Relaxed structures from a DFT study of the reaction Si-CH3 + H2O → Si-OH + CH4 of one molecule with one Si-CH3 bond in organosilicate glass (SiCOH) with one methyl group to each Si (modelled as Si22C22O33H66)

They can include metastable forms, forms that only their symmetry keeps from distorting, and reference structures, such as a clean host or a free molecule. Many lattices were held, and may come from another functional. Learned potentials proposed many of the starting structures, and made any amorphous part.

A cell of the film after the reaction, with the volatile product taken out (21 C, 64 H, 34 O and 22 Si atoms), relaxed in r2SCAN+rVV10:
141
Lattice="11.7805 -0.0868 0.4694 -0.0951 12.0112 -0.5051 0.4679 -0.5009 11.1745" pbc="T T T"
O 1.133 5.652 -0.052
O 0.877 10.894 0.247
C 10.472 0.32 0.504
H 10.927 1.315 0.503
Si 2.461 10.935 0.622
Si 2.586 5.775 0.681
H 5.497 9.142 0.774
H 2.859 1.355 0.947
O 2.823 7.335 1.045
H 8.192 9.523 1.047
H 7.296 11.827 1.064
O 7.257 2.805 1.164
H 10.243 3.751 1.157
H 9.296 5.24 1.205
C 8.877 8.682 1.195
H 8.269 7.801 1.428
H 10.117 0.113 1.52
H 5.685 7.527 1.46
C 3.141 0.581 1.666
H 4.234 0.56 1.692
C 5.3 8.534 1.663
C 9.593 4.365 1.792
O 2.716 9.851 1.811
H 2.554 3.675 1.998
H 0.826 1.754 2.071
Si 3.492 8.43 2.059
H 9.501 8.9 2.065
C 2.715 4.737 2.2
H 6.1 0.694 2.378
Si 8.116 3.437 2.403
H 6.388 11.052 2.387
C 6.913 -0.018 2.541
H 5.882 8.946 2.494
H 10.201 4.729 2.627
H 3.735 4.837 2.593
H 2.783 0.868 2.658
C 0.166 2.244 2.789
H 0.388 3.314 2.792
H 6.672 5.386 2.827
H 10.916 2.034 2.919
H 2.021 5.046 2.988
O 8.611 2.155 3.302
C 6.99 4.512 3.408
O 9.278 11.711 3.422
H 11.474 9.349 3.464
H 6.095 3.958 3.711
Si 8.089 0.687 3.758
C 3.209 7.942 3.822
H 2.145 7.787 4.033
O 10.66 9.484 3.965
H 3.737 7.015 4.064
H 3.397 11.33 4.141
H 7.478 4.868 4.322
Si 10.331 11.006 4.434
H 4.661 0.638 4.504
Si 0.292 1.539 4.473
H 3.575 8.717 4.506
H 7.622 8.962 4.803
O 11.809 -0.166 4.941
H 0.409 5.196 4.947
O 1.755 1.771 5.128
H 4.045 4.978 5.09
C 4.048 0.075 5.214
O 7.346 0.829 5.202
H 6.704 10.414 5.246
H 1.442 9.963 5.293
H 4.627 11.574 5.403
C 7.224 9.538 5.648
O 10.916 2.128 5.853
H 1.576 4.269 5.907
C 0.966 5.177 5.892
H 1.632 6.045 5.899
O 9.667 10.968 5.912
H 5.38 5.724 5.989
Si 2.885 1.167 6.134
C 4.456 5.145 6.09
H 6.491 8.912 6.165
O 6.179 2.948 6.276
C 1.174 9.701 6.322
H 7.716 6.688 6.36
Si 7.174 1.705 6.543
H 1.482 8.666 6.494
H 3.737 5.744 6.654
O 3.617 2.47 6.765
Si 8.607 10.059 6.758
Si 4.813 3.551 6.933
H 11.863 9.648 6.868
O 8.59 2.245 7.066
O 2.166 0.342 7.34
Si 10.186 2.453 7.263
H 8.281 5.274 7.258
O 9.422 8.793 7.337
C 7.988 6.323 7.357
Si 1.955 10.872 7.511
O 10.387 4.036 7.56
O 6.487 0.77 7.679
Si 11.538 5.161 7.745
O 10.823 6.623 7.719
H 5.164 8.003 7.761
O 3.462 10.375 7.9
H 7.099 6.369 7.992
Si 9.386 7.326 8.031
O 8.078 10.94 8.025
H 10.699 0.375 8.463
O 5.033 3.8 8.522
H 1.47 7.854 8.465
C 10.833 1.445 8.648
O 0.447 5.008 8.739
H 11.902 1.626 8.805
H 2.879 6.822 8.792
C 5.358 8.386 8.768
H 7.769 3.912 8.927
H 6.442 8.477 8.898
O 1.084 11.025 8.87
Si 7.011 -0.038 8.99
Si 4.537 10.014 9.066
O 5.66 11.194 9.12
H 2.201 2.893 9.215
C 2 7.296 9.243
H 3.106 1.407 9.531
H 5.006 7.631 9.479
H 10.306 1.695 9.572
O 9.274 7.534 9.643
C 2.912 2.418 9.899
Si 4.465 3.404 9.996
H 9.137 3.819 10.043
C 8.045 3.85 9.982
Si 0.874 6.022 9.95
H 2.348 8.005 9.997
O 7.623 0.987 10.077
O 11.245 9.142 10.409
H 7.712 4.78 10.461
O 3.794 9.977 10.501
Si 12.044 10.53 10.681
Si 7.246 2.408 10.799
O 5.623 2.566 10.774
O 4.206 4.807 10.795
Si 10.322 7.875 10.85
H 2.414 2.345 10.873
H 10.075 -0.164 11.007
O 11.316 6.599 11.062

A cell of the film after the gas was taken out (22 C, 66 H, 33 O and 22 Si atoms), relaxed in r2SCAN+rVV10:
143
Lattice="11.7805 -0.0868 0.4694 -0.0951 12.0112 -0.5051 0.4679 -0.5009 11.1745" pbc="T T T"
O 1.067 5.562 0.02
O 0.842 10.756 0.285
C 10.452 0.218 0.549
H 10.898 1.217 0.555
Si 2.533 5.676 0.73
H 7.883 9.303 0.73
Si 2.425 10.817 0.671
H 5.46 8.95 0.898
H 2.797 1.239 0.965
O 2.779 7.233 1.099
C 8.776 8.787 1.097
H 7.249 11.687 1.099
O 7.193 2.72 1.214
H 10.207 3.61 1.154
H 9.273 5.106 1.241
H 10.101 0.001 1.564
H 8.441 7.9 1.644
C 3.094 0.476 1.69
H 4.188 0.464 1.703
H 5.643 7.379 1.684
C 9.577 4.221 1.81
C 5.244 8.392 1.815
H 9.279 9.455 1.798
O 2.696 9.754 1.869
H 2.516 3.561 2.023
H 0.756 1.547 2.101
Si 3.421 8.314 2.146
C 2.677 4.622 2.236
H 6.067 0.58 2.407
Si 8.103 3.3 2.442
H 6.323 10.93 2.417
C 6.866 -0.148 2.573
H 10.207 4.568 2.636
H 3.699 4.717 2.626
H 5.794 8.86 2.637
H 2.745 0.772 2.682
C 0.128 2.069 2.825
H 0.395 3.129 2.818
H 10.87 1.9 2.97
H 1.987 4.921 3.031
H 6.718 5.27 2.963
H 11.258 9.062 3.089
O 8.602 1.992 3.3
O 9.23 11.538 3.449
C 7.026 4.368 3.506
Si 8.06 0.539 3.783
H 6.122 3.827 3.805
C 3.062 7.824 3.893
H 9.781 8.475 3.877
C 10.672 9.095 4.014
H 3.557 6.882 4.149
H 1.987 7.699 4.059
H 3.402 11.209 4.173
H 7.538 4.677 4.424
H 4.655 0.524 4.517
Si 0.254 1.375 4.514
Si 10.272 10.829 4.489
O 11.649 11.689 4.502
H 3.423 8.585 4.594
H 11.272 8.641 4.81
H 7.48 8.884 4.904
O 1.728 1.608 5.148
H 4.064 4.875 5.111
H 0.513 4.966 5.054
C 4.051 -0.037 5.236
O 7.327 0.719 5.228
H 1.369 9.886 5.372
H 6.617 10.355 5.374
H 4.636 11.475 5.428
C 7.13 9.47 5.763
O 10.906 2.01 5.896
C 1.012 5.003 6.03
H 5.427 5.59 5.992
H 1.666 5.88 6.033
O 9.591 10.895 5.977
H 1.63 4.105 6.123
C 4.488 5.04 6.106
Si 2.881 1.052 6.15
O 6.172 2.818 6.344
H 7.708 6.551 6.349
H 6.401 8.86 6.304
C 1.124 9.627 6.407
Si 7.165 1.569 6.586
H 1.405 8.583 6.569
H 3.791 5.667 6.67
O 3.593 2.38 6.755
Si 8.558 9.967 6.83
Si 4.799 3.443 6.961
H 11.818 9.612 6.992
O 8.579 2.106 7.114
Si 10.173 2.328 7.304
H 8.238 5.151 7.29
O 9.393 8.677 7.331
O 2.198 0.24 7.383
C 7.964 6.207 7.358
O 10.357 3.916 7.596
Si 1.96 10.783 7.569
O 6.488 0.614 7.714
O 10.804 6.507 7.665
Si 11.504 5.041 7.803
H 5.134 7.858 7.849
O 3.454 10.24 7.946
H 7.07 6.287 7.982
Si 9.372 7.204 8.016
O 8.065 10.809 8.139
H 10.7 0.262 8.513
H 1.453 7.727 8.499
O 4.979 3.695 8.555
C 10.828 1.333 8.695
H 2.828 6.657 8.847
C 5.342 8.26 8.845
H 11.895 1.521 8.855
O 1.11 10.986 8.935
H 7.715 3.798 8.962
H 6.428 8.354 8.958
Si 6.986 -0.157 9.056
Si 4.518 9.89 9.125
H 2.15 2.804 9.237
O 5.632 11.078 9.183
O 12.094 4.852 9.315
C 1.966 7.17 9.289
H 3.042 1.313 9.562
H 10.295 1.583 9.617
O 9.291 7.397 9.629
H 4.999 7.519 9.575
C 2.853 2.326 9.928
Si 4.407 3.308 10.031
C 7.994 3.748 10.017
Si 0.808 5.947 10.035
H 2.339 7.885 10.024
O 7.574 0.893 10.132
H 9.086 3.712 10.074
O 11.235 9.074 10.345
H 7.666 4.685 10.486
O 3.763 9.853 10.553
Si 12.036 10.445 10.708
Si 7.19 2.316 10.847
O 5.566 2.474 10.814
O 4.137 4.712 10.823
Si 10.299 7.835 10.838
H 2.346 2.257 10.897
H 10.054 -0.27 11.054
O 11.289 6.582 11.173

A cell of the film with the gas or its products, at a minimum along the reaction's path (22 C, 68 H, 34 O and 22 Si atoms), relaxed in r2SCAN+rVV10:
146
Lattice="11.9226 0.101 -0.072 0.0994 11.7058 -0.0318 -0.0716 -0.0326 11.9666" pbc="T T T"
O 0.695 1.488 0.136
O 2.119 3.711 0.357
O 6.08 0.352 0.481
Si 4.463 0.563 0.534
O 4.56 4.677 0.469
Si 10.016 10.714 0.813
O 4.141 2.096 0.915
O 7.151 4.406 0.972
O 8.401 10.728 1.045
Si 3.549 3.598 1.134
H 4.43 7.525 1.138
O 10.491 0.487 1.185
H 2.932 8.472 1.155
H 11.814 5.909 1.297
H 8.053 7.335 1.304
H 2.887 6.724 1.428
Si 11.779 1.436 1.455
C 3.458 7.636 1.629
H 11.867 9.316 1.619
O 3.985 11.304 1.677
Si 7.215 11.65 1.66
H 8.359 2.052 1.789
H 10.327 8.463 1.775
O 11.243 2.909 1.855
C 10.81 9.439 1.882
Si 7.781 5.093 2.296
C 7.699 6.935 2.257
O 9.314 4.593 2.375
C 11.916 5.633 2.353
H 6.673 7.282 2.407
C 7.792 1.447 2.5
H 1.046 5.313 2.611
H 1.317 11.31 2.614
Si 10.832 4.198 2.741
O 6.333 10.765 2.725
C 0.904 0.629 2.866
H 6.985 2.073 2.895
C 3.4 3.941 2.937
H 10.752 9.724 2.939
H 1.814 1.223 2.992
H 11.633 6.501 2.956
H 3.122 4.981 3.124
H 8.314 7.366 3.057
Si 4.738 10.916 3.085
H 8.463 1.187 3.327
H 2.675 3.295 3.443
H 4.384 3.802 3.4
Si 3.639 7.991 3.429
O 6.948 4.509 3.57
O 4.135 9.538 3.637
H 0.363 0.635 3.819
H 1.246 8.325 3.832
H 4.677 1.499 3.993
O 4.818 7.049 4.074
O 10.93 3.773 4.315
C 4.384 0.52 4.382
C 2.057 7.823 4.374
H 1.767 6.777 4.522
H 3.332 0.578 4.68
H 7.342 8.649 4.897
Si 7.158 4.481 5.186
H 4.979 0.324 5.279
H 9.885 7.656 5.265
H 11.63 7.999 5.298
H 7.027 2.031 5.36
H 2.156 8.289 5.36
O 8.743 4.74 5.454
Si 5.522 7.11 5.544
H 5.475 2.787 5.717
Si 10.189 4.048 5.739
C 6.645 8.557 5.737
O 6.317 5.72 5.816
H 6.061 9.482 5.781
C 6.555 2.881 5.863
C 10.733 7.909 5.914
H 9.591 1.683 6.112
H 0.124 11.362 6.056
H 1.879 11.215 6.219
H 10.528 8.88 6.375
O 11.073 5.133 6.573
O 4.305 7.202 6.624
C 10.013 2.497 6.711
H 7.221 8.471 6.665
C 0.974 11.597 6.705
H 0.959 0.981 6.799
H 6.769 2.821 6.933
H 2.365 4.736 6.92
H 4.022 4.11 7.046
H 10.974 2.158 7.106
Si 10.893 6.614 7.211
H 3.562 1.349 7.502
H 9.341 2.678 7.558
C 3.25 4.689 7.564
H 8.311 5.289 8.037
Si 3.864 6.379 7.953
H 4.512 11.592 7.991
O 9.518 6.618 8.108
O 1.045 9.199 8.135
C 4.067 0.873 8.35
O 7.671 4.602 8.292
H 6.81 5.047 8.266
O 0.22 6.728 8.3
Si 0.778 10.786 8.349
H 8.193 11.689 8.319
H 2.971 4.144 8.473
H 4.948 1.473 8.597
O 2.753 7.262 8.726
O 5.182 6.279 8.911
Si 1.248 7.808 8.949
O 11.206 11.121 8.872
O 9.634 9.025 9.068
O 7.418 7.605 9.337
Si 9.035 7.544 9.371
O 1.856 11.338 9.43
C 8.454 11.625 9.381
Si 9.905 10.526 9.643
H 11.268 3.154 9.677
H 5.038 9.394 9.67
Si 2.933 0.7 9.79
H 8.559 0.935 9.769
H 5.293 3.453 9.768
H 0.294 4.54 9.877
H 7.58 11.253 9.928
H 7.049 3.379 9.968
Si 6.001 7.17 10.01
O 2.268 2.14 10.166
C 11.82 3.794 10.375
C 6.098 3.343 10.503
C 5.128 8.705 10.516
C 1.002 8.06 10.754
H 10.694 6.545 10.869
H 4.123 8.506 10.894
H 11.926 8.531 10.928
H 6.003 2.365 10.985
C 9.641 6.824 10.952
O 3.744 0.136 11.085
H 11.104 4.174 11.111
H 1.721 8.815 11.096
H 9.065 5.926 11.202
O 10.241 10.346 11.224
Si 1.223 2.732 11.275
O 6.268 6.173 11.26
H 1.188 7.14 11.32
H 5.694 9.221 11.301
Si 5.982 4.653 11.779
H 9.543 7.536 11.776

A cell of the film with the gas or its products, at a minimum along the reaction's path (22 C, 68 H, 34 O and 22 Si atoms), relaxed in r2SCAN+rVV10:
146
Lattice="11.9226 0.101 -0.072 0.0994 11.7058 -0.0318 -0.0716 -0.0326 11.9666" pbc="T T T"
O 6.042 0.191 0.295
O 0.611 1.656 0.255
O 4.667 4.728 0.332
Si 4.465 0.583 0.455
O 2.244 3.729 0.491
O 4.372 2.163 0.747
Si 10.029 10.686 0.773
O 8.411 10.711 0.989
Si 3.754 3.628 1.093
O 7.208 4.765 1.08
O 10.496 0.446 1.204
H 4.194 7.356 1.244
H 2.709 8.325 1.256
H 8.195 2.162 1.37
Si 11.69 1.487 1.548
Si 7.205 11.666 1.503
H 8.041 7.686 1.622
H 10.442 8.379 1.562
H 11.904 9.37 1.628
H 2.657 6.62 1.711
O 3.989 11.466 1.701
C 3.256 7.533 1.78
C 10.821 9.378 1.801
H 0.503 5.515 1.887
O 11.012 2.885 2.007
C 7.712 1.579 2.16
O 9.462 4.964 2.392
Si 7.891 5.361 2.419
H 6.878 2.178 2.544
C 7.703 7.188 2.535
H 1.418 11.476 2.615
H 6.655 7.464 2.69
O 6.364 10.883 2.676
C 0.854 0.716 2.945
C 3.775 3.899 2.909
Si 10.775 4.189 2.936
C 0.266 5.26 2.925
H 10.649 9.559 2.867
H 8.441 1.456 2.968
Si 4.772 10.992 3.065
H 1.665 1.418 3.164
H 3.507 4.926 3.173
H 4.787 3.733 3.292
H 3.101 3.219 3.439
H 1.17 4.848 3.383
H 11.927 6.283 3.382
H 8.286 7.591 3.371
Si 3.56 8.066 3.52
O 4.205 9.566 3.519
O 7.19 4.609 3.682
H 0.29 0.557 3.869
H 1.234 8.676 4.018
H 4.801 1.493 4.205
O 4.678 7.087 4.217
C 4.423 0.498 4.459
O 10.539 3.668 4.467
C 2.023 8.132 4.551
H 3.358 0.599 4.697
H 1.646 7.13 4.781
H 6.987 8.942 4.881
H 7.711 11.591 4.863
H 9.698 8.457 5.208
Si 7.012 4.502 5.283
H 4.934 0.164 5.368
H 11.457 8.628 5.404
H 2.209 8.642 5.503
H 8.373 1.331 5.628
O 5.994 3.283 5.649
Si 5.439 7.183 5.661
C 7.982 0.328 5.82
H 6.369 2.401 5.753
O 6.362 5.86 5.844
C 6.439 8.723 5.803
Si 10.059 4.188 5.933
C 10.51 8.525 5.94
O 8.436 4.216 5.984
H 5.776 9.572 6.001
H 0.109 11.248 5.966
O 10.629 5.699 6.133
H 1.856 11.321 6.214
H 8.88 11.412 6.198
H 10.349 9.428 6.538
H 7.171 0.371 6.553
H 7.149 8.65 6.632
C 0.89 11.605 6.647
H 0.739 0.991 6.711
H 2.518 4.55 6.757
O 4.282 7.175 6.8
H 10.427 2.017 7.049
Si 10.5 7.045 7.035
H 4.182 4.036 7.085
C 10.647 3.067 7.266
H 11.723 3.168 7.445
H 3.465 1.441 7.53
C 3.313 4.546 7.513
O 9.104 6.972 7.874
Si 3.703 6.267 8.018
H 4.389 0.054 8.142
O 11.709 7.061 8.125
O 1.073 9.25 8.133
H 10.128 3.327 8.194
Si 0.694 10.819 8.301
C 3.952 1.022 8.416
H 2.956 3.968 8.373
H 8.26 0.701 8.64
O 2.375 7.002 8.56
H 4.77 1.695 8.694
O 11.086 11.07 8.754
Si 1.013 7.797 8.862
O 9.141 9.323 9.034
O 4.81 6.279 9.209
O 6.998 7.785 9.187
Si 8.618 7.785 9.201
O 1.69 11.471 9.404
H 5.905 3.891 9.6
H 4.381 9.35 9.616
Si 9.784 10.684 9.647
C 8.489 0.376 9.659
Si 2.774 0.803 9.816
H 0.342 4.733 10.044
H 7.605 3.978 10.087
Si 5.699 7.342 10.061
H 7.551 0.102 10.154
H 8.91 1.236 10.195
O 2.121 2.241 10.227
H 11.068 3.547 10.18
C 6.587 3.79 10.449
C 4.763 8.852 10.514
C 11.853 4.115 10.688
C 9.285 7.01 10.734
H 10.376 6.982 10.713
C 0.843 8.006 10.683
H 6.548 2.756 10.812
H 8.925 5.983 10.845
H 11.836 8.603 10.898
H 1.666 8.645 11.024
H 5.41 9.566 11.036
O 3.564 0.178 11.099
H 0.918 7.052 11.216
H 3.911 8.63 11.161
O 10.261 10.361 11.173
Si 1.211 2.878 11.424
O 6.215 6.522 11.373
H 11.381 4.673 11.505
H 8.968 7.568 11.621
Si 6.122 4.951 11.803

A cell of the film after the reaction, with the volatile product taken out (21 C, 64 H, 34 O and 22 Si atoms), relaxed in r2SCAN+rVV10:
141
Lattice="11.9226 0.101 -0.072 0.0994 11.7058 -0.0318 -0.0716 -0.0326 11.9666" pbc="T T T"
O 2.122 3.773 0.043
O 0.687 1.565 0.323
O 6.045 0.34 0.407
Si 4.473 0.756 0.519
O 4.342 2.36 0.482
Si 3.61 3.802 0.699
Si 9.992 10.721 0.87
O 6.857 4.772 1.098
O 8.373 10.779 1.092
H 3.008 9.144 1.175
O 10.49 0.475 1.269
H 3.33 7.407 1.344
H 4.672 8.552 1.286
H 8.341 2.199 1.444
H 7.952 7.621 1.544
Si 7.11 0.079 1.635
Si 11.69 1.52 1.583
C 3.653 8.404 1.663
H 11.83 9.356 1.717
H 0.188 5.689 1.803
H 10.323 8.438 1.763
O 3.914 0.211 1.945
O 11.018 2.966 1.881
C 10.757 9.427 1.934
C 7.781 1.682 2.229
O 9.183 4.775 2.323
Si 7.66 5.329 2.388
H 6.967 2.347 2.537
C 3.545 4.232 2.487
C 7.634 7.166 2.486
H 3.109 5.224 2.64
H 6.622 7.518 2.702
Si 10.602 4.199 2.846
C 11.87 5.531 2.768
O 6.338 11.065 2.8
H 4.558 4.256 2.905
H 1.297 11.556 2.881
H 10.637 9.665 2.997
C 0.76 0.838 3.093
H 8.456 1.553 3.082
H 2.951 3.511 3.059
H 1.587 1.525 3.3
H 0.871 5.111 3.333
H 11.513 6.436 3.27
H 8.289 7.534 3.285
Si 4.808 11.434 3.264
Si 3.615 8.614 3.499
O 6.915 4.658 3.684
H 1.184 8.921 3.861
O 4.05 10.157 3.881
H 0.134 0.786 3.989
H 5.149 1.994 4.06
H 1.69 7.256 4.202
O 4.74 7.624 4.16
C 1.978 8.308 4.3
O 10.466 3.616 4.365
C 4.743 1.095 4.54
H 3.74 1.33 4.911
Si 7.002 4.913 5.285
H 11.495 7.708 5.284
H 5.373 0.82 5.393
H 9.734 7.459 5.405
H 2.031 8.536 5.372
H 5.734 3.068 5.621
O 6.58 6.426 5.636
H 6.536 9.554 5.621
Si 5.314 7.443 5.676
O 8.527 4.738 5.765
Si 9.927 3.921 5.87
C 10.647 7.673 5.973
O 6.007 3.883 6.056
H 0.15 11.255 6.072
H 9.064 1.651 6.22
H 1.909 11.225 6.23
H 10.539 8.663 6.428
C 5.894 9.056 6.357
O 4.104 6.775 6.531
O 10.973 4.902 6.642
H 5.051 9.721 6.569
C 0.98 11.516 6.736
C 9.687 2.348 6.791
H 0.888 0.898 6.89
H 10.632 1.847 7.02
Si 10.86 6.397 7.286
H 6.479 8.912 7.272
H 4.076 3.88 7.642
H 2.372 4.39 7.621
H 3.726 1.253 7.667
H 9.177 2.552 7.739
C 3.335 4.52 8.128
Si 3.868 6.271 8.061
O 0.945 9.043 8.091
O 0.285 6.516 8.249
H 8.294 11.422 8.204
O 9.573 6.429 8.291
Si 0.822 10.638 8.348
H 4.787 0.022 8.382
C 4.185 0.91 8.6
O 2.767 7.249 8.736
H 4.861 1.7 8.944
O 5.266 6.499 8.864
Si 1.219 7.668 8.923
O 11.309 11.079 8.969
O 9.883 8.886 9.15
H 3.215 4.191 9.166
O 7.516 7.786 9.278
H 5.005 9.588 9.347
C 8.493 11.406 9.281
H 6.192 3.971 9.426
Si 9.101 7.481 9.435
O 2.019 11.054 9.367
H 8.501 0.737 9.651
H 0.038 4.298 9.724
Si 9.998 10.424 9.676
H 11.005 2.913 9.79
H 7.617 10.982 9.784
Si 2.892 0.557 9.864
Si 6.056 7.455 9.913
O 2.007 1.901 10.101
H 7.777 4.036 10.209
C 5.163 9.017 10.267
C 11.617 3.629 10.351
C 6.709 3.861 10.385
H 6.591 2.828 10.733
C 0.959 7.894 10.734
H 4.179 8.822 10.702
H 11.896 8.382 10.928
H 5.724 9.65 10.963
H 10.977 4.103 11.103
C 9.511 6.814 11.103
H 1.705 8.613 11.092
Si 1.103 2.664 11.22
H 10.578 6.588 11.178
O 3.567 0.08 11.272
H 8.959 5.894 11.316
O 6.296 6.59 11.274
H 1.127 6.951 11.267
O 10.226 10.357 11.284
Si 6.045 5.027 11.65
O 4.433 4.849 11.845
H 9.26 7.54 11.882

A cell of the film after the reaction, with the volatile product taken out (21 C, 64 H, 34 O and 22 Si atoms), relaxed in r2SCAN+rVV10:
141
Lattice="11.9226 0.101 -0.072 0.0994 11.7058 -0.0318 -0.0716 -0.0326 11.9666" pbc="T T T"
H 9.283 7.64 -0.074
O 2.158 3.794 0.109
O 0.657 1.622 0.368
O 4.393 2.382 0.443
O 6.04 0.318 0.457
Si 4.481 0.777 0.563
Si 3.662 3.809 0.735
Si 9.981 10.744 0.937
O 6.942 4.827 1.045
H 2.816 9.134 1.225
O 8.366 10.797 1.183
O 10.479 0.502 1.32
H 4.383 8.308 1.253
H 7.834 7.76 1.449
H 8.282 2.233 1.501
H 2.895 7.378 1.46
Si 11.651 1.579 1.623
Si 7.088 0.09 1.708
C 3.384 8.327 1.705
H 10.331 8.461 1.818
H 11.833 9.392 1.786
O 10.942 3.015 1.885
H 0.413 5.589 1.887
O 3.913 0.312 2.011
C 10.758 9.452 1.996
O 9.288 5.015 2.228
C 7.73 1.711 2.289
Si 7.726 5.455 2.316
C 7.562 7.286 2.395
C 3.65 4.172 2.538
H 6.902 2.36 2.595
H 6.526 7.558 2.616
H 3.253 5.171 2.746
Si 10.6 4.283 2.834
H 4.675 4.138 2.926
C 0.077 5.379 2.909
O 6.304 11.084 2.867
H 1.274 11.668 2.967
H 8.402 1.6 3.147
H 3.052 3.442 3.095
H 10.629 9.685 3.059
C 0.722 0.948 3.151
H 8.187 7.713 3.187
H 1.539 1.65 3.349
H 11.694 6.427 3.293
Si 4.769 11.458 3.325
H 0.93 4.989 3.472
Si 3.499 8.611 3.528
O 7.069 4.741 3.628
O 3.984 10.145 3.831
H 0.091 0.907 4.045
H 1.099 8.937 4.049
O 4.651 7.613 4.138
O 10.309 3.718 4.334
H 5.142 1.941 4.419
H 1.635 7.291 4.438
C 1.925 8.346 4.462
C 4.651 1.005 4.7
H 3.619 1.242 4.986
Si 6.973 4.99 5.224
H 11.286 7.737 5.154
H 9.536 7.505 5.403
O 6.669 6.563 5.485
H 2.043 8.631 5.515
H 5.161 0.626 5.592
Si 5.293 7.42 5.619
H 6.206 9.67 5.712
Si 9.845 3.929 5.878
O 5.801 4.052 5.851
O 8.371 4.61 5.911
C 10.489 7.719 5.902
H 4.95 4.496 5.98
H 9.179 1.594 6.207
H 0.149 11.521 6.157
H 10.421 8.717 6.347
H 1.9 11.371 6.333
O 4.228 6.482 6.446
C 5.66 9.037 6.421
O 10.869 4.961 6.61
H 4.744 9.567 6.706
C 9.782 2.321 6.762
C 0.886 -0.006 6.872
H 10.773 1.891 6.924
H 0.965 1.073 7.042
Si 10.789 6.468 7.222
H 6.29 8.902 7.305
H 3.729 1.292 7.749
H 9.314 2.461 7.742
H 2.3 4.424 7.822
H 3.967 3.847 8.04
Si 3.855 6.311 8.029
O 0.272 6.608 8.086
O 0.834 9.172 8.053
C 3.243 4.609 8.347
O 9.567 6.524 8.3
H 8.251 11.551 8.321
O 2.753 7.432 8.407
Si 0.773 10.753 8.406
H 4.847 11.717 8.392
C 4.174 0.909 8.673
Si 1.204 7.757 8.762
O 5.206 6.622 8.868
H 4.88 1.664 9.037
O 11.272 11.19 9.052
O 9.848 8.987 9.163
O 7.49 7.854 9.269
H 6.149 4.045 9.392
H 3.063 4.471 9.419
Si 9.08 7.572 9.44
H 5.024 9.709 9.424
O 1.988 11.072 9.44
C 8.461 11.503 9.395
Si 9.967 10.505 9.745
H 8.478 0.823 9.793
H 11.037 3.029 9.825
H 0.107 4.39 9.785
Si 2.877 0.567 9.936
Si 6.035 7.54 9.923
H 7.588 11.071 9.896
H 7.751 4.119 10.133
O 2.005 1.923 10.163
C 6.69 3.933 10.336
C 5.163 9.1 10.322
C 11.662 3.722 10.401
C 1.048 7.843 10.596
H 6.59 2.896 10.677
H 4.171 8.905 10.739
H 0.078 8.223 10.927
H 1.815 8.526 10.976
H 5.721 9.699 11.05
H 1.218 6.862 11.056
C 9.489 6.901 11.106
H 11.027 4.204 11.152
H 10.561 6.705 11.19
O 3.544 0.082 11.344
Si 1.117 2.71 11.277
H 8.965 5.961 11.302
O 6.275 6.648 11.262
O 10.204 10.373 11.349
Si 6.061 5.079 11.636
O 4.46 4.887 11.893
